Relaxed structures from a DFT study of atomic N adsorbed on Ir(111), with a quarter layer of O in fcc hollows (2×2)

They can include metastable forms and reference structures, such as a clean host or a free molecule. Learned potentials proposed many of the starting structures, and made any amorphous part.

A slab (Ir64NO4), relaxed in rev-vdW-DF2 with the first 32 atoms held:
69
Lattice="10.9141 0 0 -5.4571 9.4519 0 0 0 25.1625" pbc="T T F"
Ir 0 1.575 5.032
Ir 2.729 1.575 5.032
Ir 5.457 1.575 5.032
Ir 8.186 1.575 5.032
Ir -1.364 3.938 5.032
Ir 1.364 3.938 5.032
Ir 4.092 3.938 5.032
Ir 6.821 3.938 5.032
Ir -2.729 6.302 5.032
Ir 0 6.302 5.032
Ir 2.729 6.302 5.032
Ir 5.457 6.302 5.032
Ir -4.092 8.664 5.032
Ir -1.364 8.664 5.032
Ir 1.364 8.664 5.032
Ir 4.092 8.664 5.032
Ir 1.364 0.788 7.26
Ir 4.092 0.788 7.26
Ir 6.821 0.788 7.26
Ir 9.55 0.788 7.26
Ir 0 3.15 7.26
Ir 2.729 3.15 7.26
Ir 5.457 3.15 7.26
Ir 8.186 3.15 7.26
Ir -1.364 5.514 7.26
Ir 1.364 5.514 7.26
Ir 4.092 5.514 7.26
Ir 6.821 5.514 7.26
Ir -2.729 7.877 7.26
Ir 0 7.877 7.26
Ir 2.729 7.877 7.26
Ir 5.457 7.877 7.26
Ir -1.359 2.362 9.441
Ir 4.1 2.364 9.441
Ir -2.72 4.72 9.437
Ir 2.736 4.725 9.436
Ir 5.457 4.724 9.439
Ir -4.09 7.091 9.441
Ir 1.37 7.093 9.438
Ir -5.453 9.448 9.44
Ir 0.008 9.449 9.434
Ir 2.73 9.45 9.443
Ir 1.369 2.36 9.459
Ir 6.825 2.358 9.466
Ir 0.002 4.726 9.453
Ir -1.358 7.089 9.491
Ir 4.095 7.088 9.466
Ir -2.724 9.449 9.453
Ir -1.357 3.942 11.635
Ir 4.094 3.938 11.624
Ir -4.089 8.664 11.635
Ir 0.051 1.605 11.704
Ir 2.664 1.609 11.695
Ir 5.5 1.648 11.705
Ir 8.117 1.581 11.698
Ir 1.363 3.865 11.691
Ir 6.832 3.88 11.708
Ir -2.76 6.284 11.685
Ir 2.811 6.303 11.707
Ir 5.413 6.332 11.708
Ir 4.065 8.6 11.699
Ir 1.35 8.653 11.743
Ir -0.08 6.303 11.796
Ir -1.408 8.588 11.799
O 9.553 0.788 12.922
O 4.079 0.881 12.936
O 1.438 5.45 12.938
O 6.789 5.488 12.97
N 0.064 7.914 12.972

A slab (Ir64NO4), relaxed in vdW-DF2 with the first 32 atoms held:
69
Lattice="11.2731 0 0 -5.6365 9.7628 0 0 0 25.99" pbc="T T F"
Ir 0 1.627 5.198
Ir 2.818 1.627 5.198
Ir 5.637 1.627 5.198
Ir 8.455 1.627 5.198
Ir -1.409 4.068 5.198
Ir 1.409 4.068 5.198
Ir 4.227 4.068 5.198
Ir 7.045 4.068 5.198
Ir -2.818 6.509 5.198
Ir 0 6.509 5.198
Ir 2.818 6.509 5.198
Ir 5.637 6.509 5.198
Ir -4.227 8.949 5.198
Ir -1.409 8.949 5.198
Ir 1.409 8.949 5.198
Ir 4.227 8.949 5.198
Ir 1.409 0.814 7.499
Ir 4.227 0.814 7.499
Ir 7.045 0.814 7.499
Ir 9.864 0.814 7.499
Ir 0 3.254 7.499
Ir 2.818 3.254 7.499
Ir 5.637 3.254 7.499
Ir 8.455 3.254 7.499
Ir -1.409 5.695 7.499
Ir 1.409 5.695 7.499
Ir 4.227 5.695 7.499
Ir 7.045 5.695 7.499
Ir -2.818 8.136 7.499
Ir 0 8.136 7.499
Ir 2.818 8.136 7.499
Ir 5.637 8.136 7.499
Ir -1.406 2.437 9.741
Ir 4.235 2.438 9.741
Ir -2.808 4.873 9.733
Ir 2.826 4.882 9.735
Ir 5.635 4.88 9.736
Ir -4.226 7.324 9.737
Ir 1.414 7.329 9.735
Ir -5.633 9.757 9.741
Ir 0.013 9.756 9.73
Ir 2.819 9.76 9.748
Ir 1.411 2.439 9.767
Ir 7.047 2.433 9.773
Ir 0 4.888 9.761
Ir -1.407 7.323 9.796
Ir 4.225 7.324 9.772
Ir -2.809 9.756 9.763
Ir -1.399 4.064 12.011
Ir 4.233 4.068 11.988
Ir -4.226 8.951 12.009
Ir 0.087 1.677 12.107
Ir 2.708 1.687 12.1
Ir 5.707 1.729 12.107
Ir 8.338 1.659 12.104
Ir 1.409 3.948 12.096
Ir 7.067 3.974 12.114
Ir -2.839 6.496 12.078
Ir 2.936 6.519 12.107
Ir 5.56 6.566 12.121
Ir 4.195 8.831 12.107
Ir 1.398 8.94 12.138
Ir -0.147 6.507 12.214
Ir -1.484 8.817 12.214
O 9.858 0.81 13.237
O 4.21 0.903 13.252
O 1.479 5.629 13.262
O 7.001 5.664 13.323
N 0.089 8.185 13.357

A slab (Ir64NO4), relaxed in RPBE with the first 32 atoms held:
69
Lattice="10.9911 0 0 -5.4956 9.5186 0 0 0 25.34" pbc="T T F"
Ir 0 1.586 5.068
Ir 2.748 1.586 5.068
Ir 5.496 1.586 5.068
Ir 8.244 1.586 5.068
Ir -1.373 3.966 5.068
Ir 1.373 3.966 5.068
Ir 4.121 3.966 5.068
Ir 6.869 3.966 5.068
Ir -2.748 6.346 5.068
Ir 0 6.346 5.068
Ir 2.748 6.346 5.068
Ir 5.496 6.346 5.068
Ir -4.121 8.725 5.068
Ir -1.373 8.725 5.068
Ir 1.373 8.725 5.068
Ir 4.121 8.725 5.068
Ir 1.373 0.794 7.311
Ir 4.121 0.794 7.311
Ir 6.869 0.794 7.311
Ir 9.617 0.794 7.311
Ir 0 3.173 7.311
Ir 2.748 3.173 7.311
Ir 5.496 3.173 7.311
Ir 8.244 3.173 7.311
Ir -1.373 5.553 7.311
Ir 1.373 5.553 7.311
Ir 4.121 5.553 7.311
Ir 6.869 5.553 7.311
Ir -2.748 7.932 7.311
Ir 0 7.932 7.311
Ir 2.748 7.932 7.311
Ir 5.496 7.932 7.311
Ir -1.369 2.379 9.504
Ir 1.379 2.376 9.524
Ir 4.129 2.381 9.504
Ir 6.874 2.373 9.532
Ir -2.739 4.753 9.501
Ir 0.002 4.759 9.516
Ir 2.756 4.759 9.499
Ir 5.495 4.757 9.501
Ir -4.119 7.141 9.505
Ir 1.38 7.144 9.501
Ir 4.124 7.138 9.532
Ir -5.491 9.514 9.504
Ir -2.744 9.515 9.516
Ir 0.009 9.515 9.497
Ir 2.749 9.517 9.506
Ir -1.367 7.139 9.559
Ir -1.366 3.971 11.711
Ir 4.123 3.966 11.699
Ir -4.117 8.724 11.711
Ir 0.052 1.616 11.787
Ir 2.681 1.621 11.777
Ir 8.172 1.591 11.78
Ir 5.537 1.663 11.788
Ir 1.372 3.891 11.773
Ir 6.882 3.906 11.79
Ir -2.782 6.327 11.765
Ir 2.833 6.344 11.79
Ir 5.451 6.377 11.79
Ir 1.355 8.711 11.826
Ir 4.09 8.659 11.781
Ir -0.081 6.351 11.885
Ir -1.414 8.647 11.887
O 9.621 0.793 13.015
O 4.104 0.895 13.031
O 1.452 5.482 13.032
O 6.836 5.526 13.065
N 0.065 7.971 13.062
